Relaxed structures: Fm-3m Co2MnGa(100) on Fm-3m CaSe(100)

1 cell of Co2MnGa(100) on 1 of CaSe(100), with [01-1] along [011]; the film is strained by +4.6% and +4.6% in the plane and −5.1% along its normal. The learned potential PET-MAD placed the film on the substrate, for up to three pairs of terminations. DFT then relaxed up to 6 Å on each side of the interface, with the rest of the substrate held and the rest of the film rigid, and the same atoms of each slab alone.

The interface (7 Ca, 10 Co, 5 Ga, 5 Mn and 7 Se atoms), relaxed in r2SCAN+rVV10:
34
Lattice="4.1864 0 0 0 4.1864 0 0 0 46.08" pbc="T T F"
Se 2.094 2.092 7.028
Ca 0.001 4.185 7.14
Ca 2.094 2.093 9.993
Se 4.185 4.186 10.035
Ca 0 0 12.972
Se 2.093 2.093 12.972
Se 0 0 15.933
Ca 2.093 2.093 15.933
Ca 0 0 18.893
Se 2.093 2.093 18.893
Se 0.026 0.018 21.827
Ca 2.119 2.112 21.84
Ca 0.027 0.017 24.746
Se 2.144 2.133 24.828
Co 3.448 1.724 26.969
Co 1.306 3.042 27.033
Mn 1.322 1.15 28.358
Ga 3.432 3.616 28.374
Co 3.42 1.415 29.688
Co 1.352 3.338 29.699
Ga 1.338 1.304 31.068
Mn 3.44 3.452 31.058
Co 3.435 1.342 32.414
Co 1.342 3.435 32.414
Mn 1.342 1.342 33.757
Ga 3.435 3.435 33.757
Co 3.435 1.342 35.1
Co 1.342 3.435 35.1
Ga 1.342 1.342 36.444
Mn 3.435 3.435 36.444
Co 3.435 1.342 37.787
Co 1.342 3.435 37.787
Mn 1.342 1.342 39.13
Ga 3.435 3.435 39.13

The strained slab of Fm-3m Co2MnGa(100) alone (10 Co, 5 Ga and 5 Mn atoms), relaxed in r2SCAN+rVV10:
20
Lattice="4.1864 0 0 0 4.1864 0 0 0 25.6" pbc="T T F"
Co 3.459 1.309 6.574
Co 1.317 3.453 6.573
Mn 1.348 1.342 8.062
Ga 3.465 3.461 8.054
Co 3.44 1.369 9.382
Co 1.372 3.433 9.381
Ga 1.353 1.347 10.781
Mn 3.461 3.456 10.76
Co 3.454 1.356 12.128
Co 1.361 3.449 12.128
Mn 1.361 1.356 13.472
Ga 3.454 3.449 13.472
Co 3.454 1.356 14.815
Co 1.361 3.449 14.815
Ga 1.361 1.356 16.158
Mn 3.454 3.449 16.158
Co 3.454 1.356 17.502
Co 1.361 3.449 17.502
Mn 1.361 1.356 18.845
Ga 3.454 3.449 18.845

The interface (7 Ca, 10 Co, 5 Ga, 5 Mn and 7 Se atoms), relaxed in r2SCAN+rVV10:
34
Lattice="4.1864 0 0 0 4.1864 0 0 0 46.08" pbc="T T F"
Se 2.094 2.092 6.731
Ca 0.001 4.185 6.843
Ca 2.094 2.093 9.696
Se 4.185 4.186 9.738
Ca 0 0 12.675
Se 2.093 2.093 12.675
Se 0 0 15.636
Ca 2.093 2.093 15.636
Ca 0 0 18.596
Se 2.093 2.093 18.596
Ca 2.095 2.088 21.546
Se 0.002 4.181 21.541
Se 2.096 2.083 24.494
Ca 0.002 4.18 24.468
Mn 2.1 2.068 27.171
Ga 0.009 4.157 27.5
Co 0.008 2.062 28.645
Co 2.102 4.156 28.646
Ga 2.101 2.06 30.02
Mn 0.009 4.157 30.076
Co 0.009 2.063 31.387
Co 2.102 4.153 31.388
Mn 2.102 2.062 32.757
Ga 0.009 4.155 32.757
Co 0.009 2.062 34.1
Co 2.102 4.155 34.1
Ga 2.102 2.062 35.443
Mn 0.009 4.155 35.443
Co 0.009 2.062 36.787
Co 2.102 4.155 36.787
Mn 2.102 2.062 38.13
Ga 0.009 4.155 38.13
Co 0.009 2.062 39.473
Co 2.102 4.155 39.473

The strained slab of Fm-3m Co2MnGa(100) alone (10 Co, 5 Ga and 5 Mn atoms), relaxed in r2SCAN+rVV10:
20
Lattice="4.1864 0 0 0 4.1864 0 0 0 25.6" pbc="T T F"
Mn 2.106 2.046 6.683
Ga 0.012 4.14 6.801
Co 0.013 2.047 8.013
Co 2.106 4.14 8.013
Ga 2.106 2.046 9.418
Mn 0.013 4.139 9.438
Co 0.013 2.046 10.761
Co 2.106 4.14 10.761
Mn 2.106 2.046 12.128
Ga 0.013 4.14 12.128
Co 0.013 2.046 13.472
Co 2.106 4.14 13.472
Ga 2.106 2.046 14.815
Mn 0.013 4.14 14.815
Co 0.013 2.046 16.158
Co 2.106 4.14 16.158
Mn 2.106 2.046 17.502
Ga 0.013 4.14 17.502
Co 0.013 2.046 18.845
Co 2.106 4.14 18.845
